Relaxed structures: amorphous Zr75Ba25 oxynitride with 13% N

A learned potential made each cell by melting and quenching, and DFT then relaxed it at 0 K.

A cell of the glass, with its volume free (Ba9N8O53Zr28), relaxed in r2SCAN+rVV10:
98
Lattice="11.2889 0 0 0 11.2889 0 0 0 11.2889" pbc="T T T"
O 7.812 3.618 0.07
Zr 3.238 5.063 0.16
O 5.243 4.716 0.534
Zr 8.036 9.294 0.508
Zr 2.045 0.513 0.579
O 3.961 11.17 0.671
Zr 7.892 1.333 0.795
O 9.892 1.868 0.799
N 5.913 2.07 0.753
O 1.41 4.145 0.796
O 1.838 7.563 0.834
Zr 0.267 9.103 1.072
O 6.388 10.728 1.384
O 6.995 6.072 1.706
O 8.846 10.948 1.685
Ba 9.919 4.396 1.886
O 2.83 1.751 2.047
Zr 6.519 3.945 2.011
Ba 4.227 8.832 2.014
N 0.721 10.91 1.965
Zr 4.906 1.008 2.319
O 3.155 5.14 2.437
O 11.083 7.65 2.401
O 8.124 8.453 2.358
Zr 10.472 0.86 2.509
Zr 1.551 6.527 2.631
O 7.97 2.65 2.664
Zr 1.802 3.333 2.901
O 5.087 2.965 3.167
N 0.134 2.361 3.421
Zr 7.737 10.312 3.437
O 0.529 5.13 3.596
Zr 6.847 7.03 3.61
N 6.465 0.628 3.743
O 4.03 10.857 3.664
O 2.48 7.773 3.757
O 6.109 9.005 3.788
O 6.694 4.762 3.952
O 4.896 6.63 4.148
O 9.796 10.875 4.077
Zr 4.379 4.556 4.524
O 2.742 3.279 4.687
Ba 1.72 11.287 4.745
Zr 6.922 2.404 4.775
Ba 10.334 7.706 4.796
O 7.975 6.977 5.201
Zr 5.378 10.637 5.235
O 7.663 10.235 5.495
Zr 3.59 7.551 5.553
N 8.643 2.188 5.765
O 5.46 3.525 5.886
Ba 11.003 3.494 5.943
Zr 9.452 0.32 6.021
O 2.159 9.01 5.994
N 3.584 5.58 6.318
O 6.068 1.077 6.351
N 5.013 8.769 6.369
O 11.25 0.959 6.541
O 3.76 11.276 6.474
O 0.669 6.638 6.782
O 10.354 9.357 6.836
Ba 6.661 5.418 6.981
Ba 3.554 2.386 7.382
Zr 0.82 8.708 7.468
Ba 7.668 8.786 7.509
Zr 2.131 5.75 7.775
Zr 3.827 9.766 7.802
O 8.629 11.276 7.9
Zr 6.912 0.962 8.126
O 1.383 3.874 8.096
O 2.917 7.709 8.159
O 9.017 5.923 8.448
O 1.799 10.185 8.381
O 5.874 10.425 8.47
O 7.215 2.922 8.755
O 10.269 2.925 9.163
Ba 10.835 0.235 9.269
O 0.465 7.888 9.385
O 5.215 1.35 9.452
Zr 8.787 4.163 9.606
O 6.493 5.313 9.587
O 2.007 5.734 9.911
Zr 9.998 6.948 9.91
O 3.969 9.501 9.897
O 3.739 3.701 10.007
Zr 0.694 3.73 10.053
Zr 2.49 8.115 10.188
Zr 5.712 3.224 10.309
O 1.302 1.782 10.5
O 7.624 11.282 10.481
Zr 5.479 10.776 10.589
N 10.374 5.158 10.67
O 8.167 7.385 10.723
O 4.147 6.932 11.043
O 1.626 9.89 11.038
Zr 6.243 6.571 11.101
O 6.159 8.736 11.124
O 10.004 9.102 11.081

A cell of the glass, with its volume free (Ba10N8O54Zr28), relaxed in r2SCAN+rVV10:
100
Lattice="11.4042 0 0 0 11.4042 0 0 0 11.4042" pbc="T T T"
N 8.331 5.451 0.102
O 3.463 7.514 0.098
Zr 5.624 1.334 0.177
O 5.657 9.136 0.181
Zr 8.618 0.267 0.355
Ba 10.392 3.298 0.427
Zr 5.426 7.06 0.398
O 10.057 10.015 0.637
O 7.469 2.237 0.709
O 1.24 1.198 0.869
O 1.278 9.462 0.864
Zr 3.541 4.465 1.168
O 1.728 5.984 1.278
O 4.793 2.918 1.399
O 4.793 11.393 1.447
Ba 8.927 7.931 1.55
O 9.943 1.04 1.697
Zr 2.229 7.96 1.778
O 7.588 10.576 1.832
Zr 0.115 11.103 1.763
O 4.821 5.795 2.061
Zr 5.74 9.862 2.335
O 6.352 7.803 2.378
Ba 7.339 4.443 2.467
O 2.35 3.841 2.724
O 3.857 8.629 2.737
N 10.52 4.353 2.839
Ba 3.246 1.375 2.967
Zr 0.889 5.26 3.089
O 0.786 7.481 3.312
O 10.567 10.088 3.345
O 1.329 11.351 3.403
Zr 4.964 7.062 3.898
O 9.156 7.285 3.931
Ba 8.319 0.306 4.135
O 3.075 6.225 4.161
O 8.151 2.949 4.304
O 5.73 10.502 4.314
Zr 10.771 8.449 4.562
O 10.716 1.642 4.687
Zr 10.022 3.552 4.684
O 6.405 5.9 4.816
Zr 0.195 11.312 5.031
O 0.346 5.181 5.065
O 3.402 1.82 5.499
Ba 5.749 3.295 5.589
Zr 8.137 6.851 5.609
Zr 2.45 7.536 5.579
N 4.403 8.044 5.735
O 7.314 8.761 5.74
N 1.142 9.195 5.652
O 9.897 10.244 5.688
O 9.01 5.035 6.086
Ba 2.054 3.778 6.384
N 10.143 7.602 6.373
Zr 5.701 9.82 6.447
O 0.997 0.434 6.899
O 10.82 3.521 6.869
Zr 10.977 5.857 6.862
O 5.411 0.688 7.194
Zr 3.41 0.855 7.188
O 1.613 6.469 7.158
O 7.242 2.853 7.305
Zr 8.963 9.271 7.325
O 3.254 10.285 7.468
O 9.183 1.348 7.62
Zr 1.303 9.804 7.637
O 4.282 4.335 7.693
O 7.997 7.362 7.742
N 7.357 10.478 7.763
Zr 9.007 3.619 7.909
Ba 5.495 6.533 8.032
O 10.71 10.124 8.209
Zr 7.216 1.076 8.427
O 2.76 2.253 8.438
Zr 10.892 0.94 8.532
O 5.275 9.052 8.492
O 10.273 5.454 8.742
O 7.643 5.039 8.833
O 1.234 8.668 9.319
Zr 4.218 3.525 9.483
O 1.255 11.347 9.533
O 0.191 2.501 9.563
O 8.875 8.933 9.559
O 5.923 2.474 9.692
O 8.653 2.778 9.732
Zr 8.786 6.651 9.723
Zr 6.803 9.442 9.708
Ba 1.323 6.217 10.024
O 9.947 0.203 10.175
Zr 10.857 9.429 10.238
O 6.844 7.386 10.283
N 6.917 0.047 10.41
Zr 1.847 1.695 10.447
Ba 3.425 9.945 10.436
Zr 7.192 4.086 10.532
O 3.836 1.262 10.567
N 5.09 5.056 10.705
O 10.533 7.465 10.732
O 2.546 3.751 10.831

A cell of the glass, with its volume free (Ba9N8O53Zr28), relaxed in r2SCAN+rVV10:
98
Lattice="11.379 0 0 0 11.379 0 0 0 11.379" pbc="T T T"
Zr 0.838 0.995 0.146
O 4.939 9.836 0.059
Zr 2.875 9.611 0.2
O 2.039 7.612 0.311
O 7.855 8.84 0.273
O 0.318 2.929 0.4
O 2.809 0.34 0.734
O 0.867 10.201 0.655
O 10.459 7.923 0.834
Zr 8.614 7.022 0.987
Ba 5.234 1.13 1.061
Zr 9.874 3.225 1.32
N 7.513 3.526 1.353
O 9.881 5.226 1.579
Zr 5.897 4.988 1.805
O 4.064 5.843 1.884
Zr 0.743 8.026 1.971
Ba 9.116 10.605 1.992
O 6.903 6.645 2.071
O 0.669 1.128 2.303
O 2.676 9.068 2.256
Ba 2.208 3.808 2.394
O 9.354 1.802 2.734
Ba 5.222 8.645 2.841
Zr 1.914 10.948 2.777
O 6.782 0.872 3.238
O 11.166 3.532 3.249
N 0.848 6.411 3.226
Zr 7.485 2.791 3.306
O 0.203 9.545 3.259
O 3.776 0.001 3.402
O 5.668 3.77 3.393
O 9.168 7.094 3.556
Zr 10.33 5.422 3.669
O 7.598 9.572 3.782
Zr 11.034 1.532 4.086
O 8.599 4.128 4.348
O 4.119 7.016 4.38
N 1.412 0.132 4.732
Zr 2.325 6.629 4.777
O 2.581 4.508 4.867
O 9.926 11.328 4.894
Zr 6.734 11.224 4.996
Zr 8.334 8.225 5.051
N 5.228 9.81 5.253
Zr 0.204 9.977 5.345
Zr 3.587 11.143 5.48
Ba 5.5 5.281 5.695
O 10.86 5.315 5.722
O 1.424 8.36 5.776
O 5.087 0.97 5.884
O 11.373 2.395 5.881
O 10.103 8.493 5.968
Zr 1.154 4.206 6.281
N 7.699 1.226 6.436
O 7.245 7.209 6.392
O 7.713 9.854 6.416
Ba 8.965 3.635 6.944
N 1.832 6.099 6.905
Zr 11.283 7.062 6.933
Zr 5.649 8.995 7.103
Zr 9.088 11.246 7.085
O 2.571 0.849 7.172
O 5.298 3.303 7.226
O 4.535 7.363 7.159
O 3.473 9.766 7.227
O 11.172 10.786 7.243
Zr 5.946 1.606 7.736
Zr 0.637 1.457 7.787
O 9.749 6.278 8.046
Zr 2.744 7.816 8.024
N 1.037 3.404 8.157
O 9.933 1.486 8.319
O 7.041 4.953 8.501
O 5.539 10.676 8.506
Zr 7.867 6.692 8.617
O 0.664 7.761 8.616
Zr 3.362 11.246 8.742
Ba 3.578 3.911 8.927
O 6.789 8.371 8.939
O 8.506 10.725 9.057
O 4.422 1.471 9.323
O 7.2 2.378 9.295
O 3.509 6.652 9.453
O 1.401 0.623 9.577
O 2.617 9.472 9.616
Zr 8.749 1.215 10.04
Ba 10.865 9.48 9.96
Ba 11.33 5.138 10.139
Zr 6.739 9.902 10.313
Zr 7.352 4.182 10.46
N 8.295 6.058 10.599
O 9.253 3.235 10.667
O 2.325 4.629 11.244
O 5.404 4.708 11.162
O 7.345 0.258 11.254
O 10.232 0.595 11.299
Zr 3.43 6.142 11.374

A cell of the glass, with its volume free (Ba9N8O53Zr28), relaxed in r2SCAN+rVV10:
98
Lattice="11.2831 0 0 0 11.2831 0 0 0 11.2831" pbc="T T T"
Zr 0.438 10.08 0.138
O 4.706 7.783 0.262
O 10.756 8.318 0.284
Zr 4.122 4.344 0.436
O 9.739 2.26 0.639
Zr 6.171 9.257 0.602
O 4.17 2.312 0.79
O 7.019 1.489 0.911
Zr 8.834 0.42 1.155
Ba 7.845 3.957 1.378
Ba 1.024 6.403 1.414
O 4.841 10.538 1.422
O 1.715 1.774 1.698
N 1.734 9.79 1.7
O 7.637 10.139 1.681
O 10.518 10.589 1.899
O 2.896 4.438 2.156
O 5.489 4.845 2.207
Ba 9.047 7.989 2.191
O 6.376 7.993 2.372
Zr 4.844 6.732 2.497
O 9.875 5.349 2.585
O 3.144 7.65 2.846
Zr 3.451 9.86 2.762
Ba 10.973 2.672 2.92
O 8.874 1.097 3.199
Zr 3.031 2.505 3.196
Zr 0.468 9.751 3.33
Ba 6.162 0.659 3.456
O 3.372 0.506 3.61
O 11.218 7.882 3.587
O 4.86 2.83 4.072
O 7.926 4.197 4.181
O 4.942 9.572 4.344
Zr 5.972 4.463 4.37
N 5.495 6.488 4.463
Zr 6.613 8.397 4.504
O 0.087 0.068 4.55
Zr 9.541 5.466 4.568
O 2.252 9.662 4.591
O 8.333 9.714 4.655
O 0.189 4.641 4.788
O 8.388 7.135 4.848
N 1.841 2.421 4.88
Ba 1.834 6.588 5.023
Zr 9.195 0.402 5.106
Zr 1.934 0.445 5.458
O 7.443 0.955 5.83
Zr 3.939 9.192 6.249
O 10.229 1.827 6.304
Zr 0.338 3.428 6.442
O 5.704 4.443 6.383
O 9.59 4.518 6.416
Zr 9.067 8.524 6.372
N 6.16 8.462 6.461
O 3.726 7.213 6.553
N 10.649 7.265 6.702
O 9.796 10.444 6.726
O 3.769 11.216 6.729
Zr 5.592 6.504 6.858
O 1.909 9.292 7.152
O 2.159 4.176 7.262
Ba 4.089 2.545 7.379
Ba 7.786 2.954 7.38
N 1.358 0.868 7.493
O 7.574 6.021 7.862
Ba 6.622 10.68 7.905
Zr 10.773 0.387 8.105
Zr 9.698 5.679 8.139
Zr 0.633 8.085 8.153
O 8.407 8.717 8.256
N 11.156 4.224 8.472
O 4.17 9.28 8.509
O 2.033 6.716 8.685
Zr 2.571 10.704 8.714
O 5.174 6.576 8.91
O 9.578 1.717 9.005
O 11.037 9.748 9.001
O 6.058 1.816 9.129
Zr 1.802 4.719 9.186
O 10.485 7.11 9.389
Zr 3.617 7.666 9.803
O 3.251 3.408 9.892
Zr 7.022 6.04 9.859
O 3.595 0.637 9.978
N 8.752 4.737 9.964
Zr 9.333 8.726 10.031
O 2.055 9.111 10.069
O 0.947 0.496 10.228
Zr 10.192 3.23 10.15
O 6.34 10.544 10.384
Zr 5.53 1.087 10.84
O 9.486 10.603 10.802
O 0.873 3.57 10.865
O 5.948 4.77 10.933
O 2.92 5.828 10.887
O 7.673 7.739 10.916
Zr 2.193 1.913 11.074

A cell of the glass, with its volume free (Ba10N8O54Zr28), relaxed in r2SCAN+rVV10:
100
Lattice="11.615 0 0 0 11.615 0 0 0 11.615" pbc="T T T"
O 2.381 2.032 0.006
O 10.986 2.343 0.104
O 9.007 7.787 0.278
N 3.896 10.743 0.35
Ba 5.704 7.202 0.428
Zr 0.775 1.027 0.637
Zr 4.067 3.088 0.554
O 1.766 9.24 1.154
Zr 7.43 3.782 1.27
Ba 2.146 6.438 1.449
O 9.31 4.548 1.526
O 10.764 0 1.642
O 8.473 2.098 1.732
N 5.617 2.75 1.913
Ba 10.774 8.849 1.897
O 7.856 10.893 1.927
Zr 10.476 2.934 2.039
O 3.15 3.964 2.169
Zr 3.338 10.16 2.241
Zr 6.394 0.755 2.278
O 0.853 2.085 2.356
O 0.129 4.577 2.633
O 4.408 8.499 2.601
O 6.611 5.254 2.661
Zr 9.254 11.592 3.177
N 4.938 11.231 3.29
Zr 4.925 4.064 3.544
O 0.582 7.341 3.45
Zr 1.746 3.556 3.662
O 10.123 1.859 3.765
O 9.193 7.06 3.801
O 2.265 10.908 3.843
Zr 10.935 5.954 4.044
N 7.577 1.02 4.123
O 10.275 10.232 4.128
Zr 5.625 9.3 4.158
Zr 7.607 5.954 4.422
O 4.657 2.365 4.541
O 9.32 4.568 4.63
N 3.3 4.896 4.592
O 6.211 7.392 4.636
O 7.426 9.992 4.698
O 2.117 1.974 4.826
Zr 3.61 0.573 4.853
Zr 8.547 2.675 4.913
O 6.643 3.988 5.004
O 0.652 4.484 5.169
Ba 0.202 0.397 5.442
Ba 1.74 8.574 5.528
O 4.345 9.592 5.68
Zr 7.285 11.525 6.036
O 10.89 6.454 6.076
Ba 9.376 8.705 6.09
O 10.289 2.577 6.203
O 5.346 0.767 6.31
Zr 5.585 2.883 6.514
Zr 2.491 4.902 6.516
O 7.707 1.984 6.65
O 7.638 6.096 6.557
O 2.854 0.039 6.769
Zr 10.825 4.52 6.753
O 0.01 9.803 6.937
O 9.125 11.457 6.865
Ba 5.336 7.53 7.137
O 2.679 6.768 7.315
O 6.432 10.048 7.284
N 3.908 3.729 7.376
Zr 4.57 10.875 7.589
Zr 9.533 1.594 7.843
O 0.827 4.241 7.793
O 9.455 4.036 8.246
N 6.394 3.616 8.309
Zr 7.695 5.206 8.332
O 11.334 0.795 8.364
Zr 11.595 10.371 8.795
Ba 2.144 2.144 8.925
O 5.51 0.521 8.99
O 6.03 6.193 9.24
O 8.878 6.684 9.201
O 1.303 8.867 9.25
O 3.952 10 9.29
Zr 4.701 4.598 9.372
O 8.475 1.543 9.487
O 2.748 5.013 9.548
Zr 1.946 6.828 9.508
O 9.868 9.756 9.589
Zr 6.588 2.106 9.916
O 4.569 2.745 10.191
Zr 8.541 8.361 10.177
O 6.763 9.281 10.615
O 0.995 11.202 10.616
Ba 10.26 4.969 10.745
Zr 5.473 10.876 10.677
O 3.21 7.672 10.825
O 7.369 3.896 10.923
O 0.621 6.453 10.882
Zr 2.459 9.665 10.873
Ba 9.051 0.066 11.368
N 6.446 0.827 11.577
O 4.591 4.95 11.59

A cell of the glass, with its volume free (Ba9N8O53Zr28), relaxed in r2SCAN+rVV10:
98
Lattice="11.3148 0 0 0 11.3148 0 0 0 11.3148" pbc="T T T"
N 6.2 11.161 0.028
O 10.057 1.876 0.136
O 6.47 5.002 0.577
O 8.831 10.479 0.605
Zr 10.759 3.847 0.798
Zr 8.246 1.132 0.891
Zr 5.261 3.117 0.974
O 1.114 6.351 0.968
O 7.959 7.767 0.964
O 3.997 6.927 1.093
O 8.658 3.549 1.425
O 3.885 1.597 1.622
Zr 2.701 5.346 1.576
O 1.458 3.614 1.657
Zr 8.41 5.876 1.857
Zr 5.163 11.311 1.935
O 4.018 9.682 1.966
O 6.504 1.904 2.07
O 10.736 9.057 2.059
O 10.377 5.364 2.27
O 4.255 4.035 2.495
Zr 8.751 9.133 2.509
Zr 0.18 7.273 2.562
O 6.881 10.136 2.604
O 8.72 1.001 2.894
Zr 4.027 7.89 2.987
O 1.491 0.883 3.056
Zr 2.497 2.503 3.089
O 1.944 8.163 3.08
Zr 7.941 2.968 3.447
O 7.349 4.922 3.352
N 8.874 7.302 3.433
O 3.047 5.968 3.533
O 5.572 6.801 3.796
O 5.154 0.256 3.976
O 9.681 3.272 4.27
Zr 7.241 11.273 4.349
O 1.111 3.53 4.412
O 8.92 9.96 4.455
Zr 4.58 4.845 4.559
N 0.169 6.714 4.625
Ba 2.263 10.395 4.628
Ba 10.753 0.935 4.665
N 3.72 2.825 4.889
Zr 7.283 6.414 4.949
O 3.677 8.291 5.049
N 7.013 2.08 5.05
Zr 10.75 4.775 5.069
Zr 2.177 6.909 5.396
Zr 9.934 8.044 5.442
Zr 5.022 1.49 5.737
O 9.113 5.742 5.811
O 0.01 9.515 5.756
N 6.044 5.139 6.136
N 3.279 5.242 6.137
O 7.742 8.001 6.098
O 6.579 10.924 6.156
Zr 2.072 3.396 6.301
O 3.756 0.171 6.45
O 1.385 1.478 6.662
O 9.343 1.608 6.676
O 0.29 4.354 6.844
Zr 7.702 2.549 7.132
O 1.641 7.396 7.178
Ba 5.035 9.126 7.163
O 5.561 2.556 7.545
O 10.216 7.906 7.482
Ba 8.807 10.463 7.456
Zr 4.709 4.662 7.761
Zr 0.593 9.055 7.942
O 2.521 9.721 7.867
Zr 2.425 0.363 8.063
N 2.918 3.376 8.311
Ba 8.305 6.602 8.269
O 0.187 10.988 8.45
O 7.534 1.078 8.556
Ba 10.81 2.241 8.64
O 8.552 3.797 8.559
O 3.976 6.207 8.997
O 4.371 11.162 9.008
Ba 1.162 6 9.217
O 6.273 5.05 9.332
O 7.879 9.079 9.279
Zr 5.82 1.018 9.62
O 0.861 8.557 9.875
O 1.979 1.033 10.014
Zr 2.596 2.923 10.216
Zr 7.831 4.136 10.441
O 4.595 2.387 10.505
O 0.66 3.779 10.466
O 5.598 8.088 10.467
Ba 3.317 9.303 10.635
Zr 5.075 6.172 10.685
O 7.082 2.38 10.915
O 9.444 5.23 11.035
Zr 7.208 9.29 11.03
O 3.651 4.571 11.247
Ba 0.053 10.693 11.306
